Relaxed structures: V5Pd

Films of V5Pd with (100) faces were cut to different thicknesses. Each has the bulk's composition, and bare surfaces. The in-plane lattice was held at the bulk's, and all atoms relaxed.

The (100) surface of V5Pd (C2/m), 4.4 Å film, spin-polarized, relaxed in r2SCAN (doubtful):
6
Lattice="3.0424 0 0 0 5.9363 0 0 0 16.0695" pbc="T T F"
V 0 3.116 6.55
V 0 5.777 6.55
Pd 1.521 1.478 8.035
V 1.521 4.447 8.035
V 0 3.116 9.52
V 0 5.777 9.52

The (100) surface of V5Pd (C2/m), 4.4 Å film, spin-polarized, relaxed in PBEsol:
6
Lattice="3.0233 0 0 0 5.8979 0 0 0 16.0695" pbc="T T F"
V 0 3.164 6.629
V 0 5.671 6.629
Pd 1.512 1.469 8.035
V 1.512 4.418 8.035
V 0 3.164 9.441
V 0 5.671 9.441

The (100) surface of V5Pd (C2/m), 8.9 Å film, relaxed in r2SCAN:
12
Lattice="3.0424 0 0 0 5.9363 0 0 0 20.4998" pbc="T T F"
V 0 3.362 6.537
V 0 5.55 6.549
Pd 1.521 1.468 7.917
V 1.521 4.441 8.099
V 0 2.949 9.517
V 0 5.932 9.533
V 1.521 1.471 10.966
V 1.521 4.454 10.983
V 0 2.962 12.401
Pd 0 5.935 12.582
V 1.521 1.853 13.951
V 1.521 4.041 13.963

The (100) surface of V5Pd (C2/m), 8.9 Å film, relaxed in PBEsol:
12
Lattice="3.0233 0 0 0 5.8979 0 0 0 20.4998" pbc="T T F"
V 0 3.325 6.574
V 0 5.517 6.583
Pd 1.512 1.454 7.933
V 1.512 4.413 8.119
V 0 2.936 9.518
V 0 5.885 9.55
V 1.512 1.47 10.95
V 1.512 4.419 10.982
V 0 2.943 12.381
Pd 0 0.004 12.567
V 1.512 1.838 13.917
V 1.512 4.031 13.925

The (100) surface of V5Pd (C2/m), 13.3 Å film, relaxed in r2SCAN:
18
Lattice="3.0424 0 0 0 5.9363 0 0 0 24.93" pbc="T T F"
V 0 3.39 6.521
V 0 5.579 6.541
Pd 1.521 1.489 7.895
V 1.521 4.467 8.078
V 0 0.019 9.527
V 0 2.971 9.502
V 1.521 1.544 10.939
V 1.521 4.393 10.953
V 0 2.957 12.465
Pd 0 5.925 12.465
V 1.521 1.52 13.977
V 1.521 4.37 13.991
V 0 2.942 15.428
V 0 5.895 15.403
V 1.521 1.447 16.852
Pd 1.521 4.424 17.035
V 0 0.334 18.389
V 0 2.523 18.409

The (100) surface of V5Pd (C2/m), 13.3 Å film, relaxed in PBEsol:
18
Lattice="3.0233 0 0 0 5.8979 0 0 0 24.93" pbc="T T F"
V 0 3.34 6.574
V 0 5.537 6.59
Pd 1.512 1.465 7.929
V 1.512 4.426 8.115
V 0 2.95 9.526
V 0 0.001 9.558
V 1.512 1.53 10.942
V 1.512 4.358 10.971
V 0 2.938 12.465
Pd 0 5.887 12.465
V 1.512 1.517 13.959
V 1.512 4.345 13.988
V 0 2.925 15.404
V 0 5.875 15.372
V 1.512 1.45 16.815
Pd 1.512 4.41 17.001
V 0 0.338 18.34
V 0 2.535 18.356

The (100) surface of V5Pd (C2/m), 17.7 Å film, relaxed in r2SCAN:
24
Lattice="3.0424 0 0 0 5.9363 0 0 0 29.3603" pbc="T T F"
V 0 3.397 6.505
V 0 5.588 6.525
Pd 1.521 1.496 7.878
V 1.521 4.474 8.062
V 0 0.026 9.508
V 0 2.979 9.486
V 1.521 1.553 10.913
V 1.521 4.404 10.946
Pd 0 0.001 12.445
V 0 2.968 12.439
V 1.521 1.534 13.962
V 1.521 4.387 13.986
V 0 0.037 15.374
V 0 2.89 15.398
V 1.521 1.456 16.921
Pd 1.521 4.423 16.915
V 0 0.02 18.414
V 0 2.871 18.447
V 1.521 1.445 19.874
V 1.521 4.398 19.852
V 0 5.887 21.298
Pd 0 2.928 21.482
V 1.521 4.772 22.835
V 1.521 1.027 22.856

The (100) surface of V5Pd (C2/m), 17.7 Å film, relaxed in PBEsol:
24
Lattice="3.0233 0 0 0 5.8979 0 0 0 29.3603" pbc="T T F"
V 0 3.35 6.574
V 0 5.547 6.589
Pd 1.512 1.473 7.929
V 1.512 4.435 8.115
V 0 2.957 9.527
V 0 0.008 9.555
V 1.512 1.536 10.935
V 1.512 4.364 10.979
V 0 2.94 12.457
Pd 0 5.893 12.463
V 1.512 1.523 13.967
V 1.512 4.354 13.996
V 0 0.041 15.364
V 0 2.872 15.394
V 1.512 1.456 16.904
Pd 1.512 4.4 16.898
V 0 0.031 18.381
V 0 2.86 18.425
V 1.512 1.438 19.834
V 1.512 4.387 19.805
V 0 5.858 21.245
Pd 0 2.922 21.432
V 1.512 1.046 22.786
V 1.512 4.747 22.772
